Relaxed structures: Cr on Si(001)

The contact is strained to fit the semiconductor's face, in one or more orientations, and the learned potential PET-MAD chose the terminations. DFT then relaxed each cell, with the semiconductor's middle held.

A periodic cell with two interfaces (Cr66Si61), relaxed in r2SCAN:
127
Lattice="7.6929 0 0 0 7.6929 0 -1.4574 -2.1747 31.8568" pbc="T T T"
Si 0 1.923 0.68
Si 3.846 1.923 0.68
Si 0 5.77 0.68
Si 3.846 5.77 0.68
Si 1.923 1.923 2.04
Si 5.77 1.923 2.04
Si 1.923 5.77 2.04
Si 5.77 5.77 2.04
Si 1.923 0 3.4
Si 5.77 0 3.4
Si 1.923 3.846 3.4
Si 5.77 3.846 3.4
Si 0 0 4.76
Si 3.846 0 4.76
Si 0 3.846 4.76
Si 3.846 3.846 4.76
Si 3.834 1.912 6.082
Si 3.833 5.78 6.082
Si 0.023 1.924 6.184
Si 0.023 5.769 6.184
Si 5.7 1.914 7.502
Si 5.699 5.776 7.502
Si 1.999 2.002 7.557
Si 1.998 5.688 7.557
Si 3.352 -0.001 8.947
Cr 3.085 3.845 8.899
Si 5.96 3.846 8.93
Si 6.036 -0.001 8.951
Si 0.831 -0.001 9.062
Si 0.738 3.844 9.069
Cr 4.903 1.905 9.994
Cr 2.264 1.974 9.989
Cr 2.264 5.716 9.989
Cr 4.901 5.786 9.994
Cr -0.272 1.922 10.191
Cr -0.272 5.768 10.192
Cr 4.058 -0.001 11.205
Si 4.034 3.846 11.216
Cr 1.511 -0.001 11.311
Cr 6.604 -0.001 11.292
Cr 1.487 3.845 11.329
Cr 6.622 3.845 11.252
Cr 0.615 1.908 12.381
Cr 3.16 1.889 12.41
Cr 5.684 1.947 12.39
Cr 5.684 5.745 12.389
Cr 0.616 5.783 12.381
Cr 3.16 5.802 12.412
Cr -0.26 -0.001 13.543
Cr 2.341 -0.001 13.536
Cr 4.897 -0.001 13.539
Cr 2.342 3.845 13.505
Cr -0.262 3.847 13.554
Cr 4.893 3.845 13.571
Cr 1.467 1.932 14.713
Cr 4.039 1.921 14.7
Cr 6.605 1.921 14.682
Cr 1.468 5.759 14.715
Cr 4.038 5.771 14.7
Cr 6.605 5.77 14.685
Cr 0.639 -0.001 15.846
Cr 0.644 3.846 15.829
Cr 3.188 0 15.858
Cr 5.753 -0.001 15.852
Cr 3.187 3.846 15.877
Cr 5.755 3.847 15.854
Cr -0.222 1.918 17.008
Cr 2.368 1.926 16.998
Cr 4.914 1.916 17.002
Cr -0.224 5.773 17.009
Cr 2.366 5.766 16.997
Cr 4.91 5.775 17.004
Cr 6.604 3.845 18.109
Cr 1.496 -0.003 18.161
Cr 4.09 -0.002 18.176
Cr 6.616 -0.003 18.17
Cr 1.495 3.847 18.196
Cr 4.078 3.849 18.159
Cr 0.687 1.884 19.262
Cr 3.224 1.915 19.3
Cr 0.696 5.81 19.27
Cr 3.22 5.774 19.319
Cr 5.798 1.95 19.354
Cr 5.802 5.741 19.359
Cr -0.213 0.001 20.438
Cr 2.371 0.009 20.407
Si -0.213 3.842 20.353
Cr 2.386 3.854 20.438
Cr 4.87 0 20.459
Cr 4.86 3.839 20.487
Cr 1.51 1.938 21.598
Cr 6.686 1.864 21.584
Cr 6.672 5.813 21.571
Cr 4.162 1.953 21.75
Cr 1.506 5.773 21.67
Cr 4.15 5.734 21.769
Cr 0.507 3.9 22.634
Si 0.422 -0.004 22.741
Si 2.962 -0.011 22.698
Si 5.616 -0.021 22.738
Si 5.751 3.837 22.742
Si 2.892 3.826 22.782
Si 0.448 2.149 23.988
Si 4.255 1.794 24.152
Si 4.344 5.547 24.188
Si 0.581 5.452 24.341
Si 0.433 0.187 25.214
Si 2.421 1.672 25.689
Si 6.146 1.677 25.667
Si 2.486 5.52 25.724
Si 6.248 5.525 25.664
Si 2.389 -0.251 27.097
Si 6.235 -0.251 27.097
Si 2.389 3.595 27.097
Si 6.235 3.595 27.097
Si 0.466 -0.251 28.457
Si 4.312 -0.251 28.457
Si 0.466 3.595 28.457
Si 4.312 3.595 28.457
Si 0.466 1.672 29.817
Si 4.312 1.672 29.817
Si 0.466 5.518 29.817
Si 4.312 5.518 29.817
Si 2.389 1.672 31.177
Si 6.235 1.672 31.177
Si 2.389 5.518 31.177
Si 6.235 5.518 31.177
